Relaxed structures from a DFT study of MeOH adsorbed on a free monolayer of WSe2

They can include metastable forms and reference structures, such as a clean host or a free molecule. Learned potentials proposed many of the starting structures, and made any amorphous part.

A slab (CH4OSe32W16), relaxed in r2SCAN+rVV10 with the first atom held:
54
Lattice="13.1999 0 0 -6.5999 11.4314 0 0 0 20" pbc="T T F"
Se 1.65 0.953 5
Se 4.951 0.952 5.002
Se 8.25 0.951 5.002
Se 11.552 0.952 5.003
Se 0.002 3.809 5.002
Se 3.3 3.81 5.003
Se 6.6 3.81 5.003
Se 9.9 3.81 5.003
Se -1.649 6.668 5.003
Se 1.651 6.667 5.004
Se 4.95 6.667 5.003
Se 8.251 6.667 5.003
Se -3.298 9.525 5.002
Se 0.001 9.525 5.003
Se 3.3 9.525 5.003
Se 6.6 9.525 5.002
W 0.003 1.905 6.669
W 3.3 1.903 6.665
W 6.6 1.904 6.667
W 9.899 1.904 6.665
W -1.648 4.762 6.666
W 1.65 4.762 6.668
W 4.95 4.762 6.668
W 8.25 4.762 6.668
W -3.299 7.62 6.667
W 0.001 7.62 6.668
W 3.301 7.62 6.668
W 6.601 7.619 6.667
W -4.948 10.48 6.664
W -1.649 10.478 6.667
W 1.651 10.478 6.668
W 4.95 10.477 6.667
Se 1.652 0.952 8.331
Se 4.949 0.952 8.331
Se 8.25 0.952 8.331
Se 11.55 0.954 8.329
Se 0.001 3.809 8.334
Se 3.3 3.808 8.332
Se 6.6 3.809 8.332
Se 9.902 3.809 8.331
Se -1.649 6.667 8.331
Se 1.65 6.667 8.333
Se 4.951 6.667 8.332
Se 8.251 6.668 8.331
Se -3.3 9.527 8.331
Se 0 9.525 8.332
Se 3.301 9.526 8.332
Se 6.603 9.526 8.33
O 0.102 1.848 11.145
H 6.053 11.289 11.053
H -0.802 2.175 11.155
H 1.121 0.151 11.573
C 0.097 0.517 11.645
H -0.216 0.477 12.693

A slab (CH4OSe32W16), relaxed in r2SCAN+rVV10 with the first atom held:
54
Lattice="13.1999 0 0 -6.5999 11.4314 0 0 0 20" pbc="T T F"
Se 1.65 0.953 5
Se 4.951 0.954 4.997
Se 8.25 0.954 4.996
Se 11.55 0.955 4.995
Se -0.001 3.812 4.996
Se 3.301 3.812 4.996
Se 6.6 3.812 4.997
Se 9.9 3.812 4.996
Se -1.65 6.67 4.997
Se 1.65 6.671 4.996
Se 4.95 6.669 4.997
Se 8.251 6.669 4.997
Se -3.3 9.527 4.998
Se 0 9.528 4.997
Se 3.3 9.528 4.997
Se 6.601 9.527 4.997
W -0.003 1.908 6.662
W 3.303 1.908 6.661
W 6.601 1.907 6.662
W 9.901 1.907 6.66
W -1.65 4.765 6.661
W 1.65 4.765 6.659
W 4.95 4.764 6.662
W 8.251 4.764 6.662
W -3.299 7.622 6.662
W 0 7.622 6.661
W 3.3 7.623 6.661
W 6.6 7.621 6.661
W -4.95 10.477 6.662
W -1.65 10.48 6.662
W 1.65 10.481 6.661
W 4.95 10.482 6.66
Se 1.651 0.955 8.322
Se 4.951 0.954 8.326
Se 8.251 0.955 8.326
Se 11.547 0.955 8.326
Se 0 3.815 8.325
Se 3.299 3.813 8.326
Se 6.601 3.812 8.326
Se 9.901 3.811 8.326
Se -1.65 6.669 8.326
Se 1.65 6.669 8.325
Se 4.95 6.67 8.326
Se 8.25 6.669 8.326
Se -3.299 9.526 8.327
Se 0.001 9.527 8.326
Se 3.301 9.529 8.326
Se 6.598 9.526 8.325
H 0.69 2.029 10.704
H 6.263 11.331 10.931
O -0.085 1.952 11.269
C -0.149 0.614 11.742
H 0.765 0.318 12.268
H 12.217 0.566 12.441

A slab (CH4OSe32W16), relaxed in r2SCAN+rVV10 with the first atom held:
54
Lattice="13.1999 0 0 -6.5999 11.4314 0 0 0 20" pbc="T T F"
Se 1.65 0.953 5
Se 4.952 0.952 5
Se 8.251 0.953 5
Se 11.551 0.954 4.998
Se 0 3.81 5
Se 3.301 3.811 5
Se 6.601 3.811 5.001
Se 9.901 3.811 5.001
Se -1.649 6.669 5.002
Se 1.65 6.669 5.001
Se 4.951 6.669 5.001
Se 8.251 6.669 5.002
Se -3.299 9.526 5.001
Se 0 9.526 5.001
Se 3.3 9.526 5
Se 6.601 9.526 5
W 0 1.906 6.667
W 3.301 1.905 6.663
W 6.601 1.905 6.665
W 9.902 1.905 6.663
W -1.648 4.763 6.666
W 1.649 4.763 6.664
W 4.951 4.764 6.666
W 8.252 4.763 6.666
W -3.299 7.621 6.666
W 0.001 7.622 6.666
W 3.301 7.622 6.665
W 6.601 7.621 6.665
W -4.948 10.479 6.664
W -1.649 10.479 6.665
W 1.651 10.479 6.665
W 4.95 10.481 6.662
Se 1.651 0.955 8.327
Se 4.95 0.953 8.329
Se 8.252 0.953 8.329
Se 11.55 0.953 8.329
Se 0.001 3.81 8.331
Se 3.299 3.81 8.328
Se 6.602 3.811 8.33
Se 9.902 3.809 8.33
Se -1.649 6.668 8.33
Se 1.65 6.668 8.329
Se 4.951 6.669 8.33
Se 8.251 6.668 8.33
Se -3.3 9.527 8.33
Se 0.001 9.527 8.33
Se 3.302 9.528 8.329
Se 6.6 9.528 8.328
O -0.09 1.866 11.117
H -5.85 11.379 11.177
H 0.762 2.288 11.254
H 12.205 0.088 11.459
C -0.029 0.552 11.657
H 0.14 0.562 12.738

A slab (CH4OSe32W16), relaxed in r2SCAN+rVV10 with the first atom held:
54
Lattice="13.1999 0 0 -6.5999 11.4314 0 0 0 20" pbc="T T F"
Se 1.65 0.953 5
Se 4.947 0.953 4.999
Se 8.249 0.953 5
Se 11.548 0.952 5.001
Se -0.002 3.811 5.001
Se 3.299 3.81 5.002
Se 6.598 3.811 5.001
Se 9.899 3.811 5.001
Se -1.652 6.669 5.002
Se 1.649 6.67 5.001
Se 4.949 6.669 5.002
Se 8.249 6.669 5.002
Se -3.302 9.527 5.001
Se -0.001 9.527 5.001
Se 3.299 9.526 5.001
Se 6.599 9.527 5.002
W 0 1.904 6.664
W 3.299 1.903 6.668
W 6.597 1.904 6.663
W 9.899 1.906 6.665
W -1.652 4.764 6.666
W 1.648 4.764 6.664
W 4.949 4.764 6.666
W 8.249 4.764 6.665
W -3.301 7.622 6.666
W -0.001 7.622 6.666
W 3.299 7.621 6.666
W 6.599 7.622 6.667
W -4.951 10.48 6.666
W -1.651 10.481 6.664
W 1.649 10.479 6.665
W 4.949 10.479 6.666
Se 1.649 0.953 8.331
Se 4.949 0.952 8.331
Se 8.247 0.953 8.329
Se 11.55 0.953 8.329
Se 0 3.81 8.329
Se 3.297 3.81 8.328
Se 6.599 3.809 8.329
Se 9.898 3.811 8.33
Se -1.652 6.669 8.33
Se 1.649 6.669 8.33
Se 4.949 6.668 8.331
Se 8.249 6.669 8.331
Se -3.301 9.529 8.331
Se -0.002 9.528 8.33
Se 3.298 9.527 8.33
Se 6.599 9.527 8.331
H 2.637 2.466 11.132
H 4.818 3.3 11.051
O 3.344 1.815 11.151
H 5.307 1.699 11.63
C 4.512 2.443 11.662
H 4.38 2.771 12.698
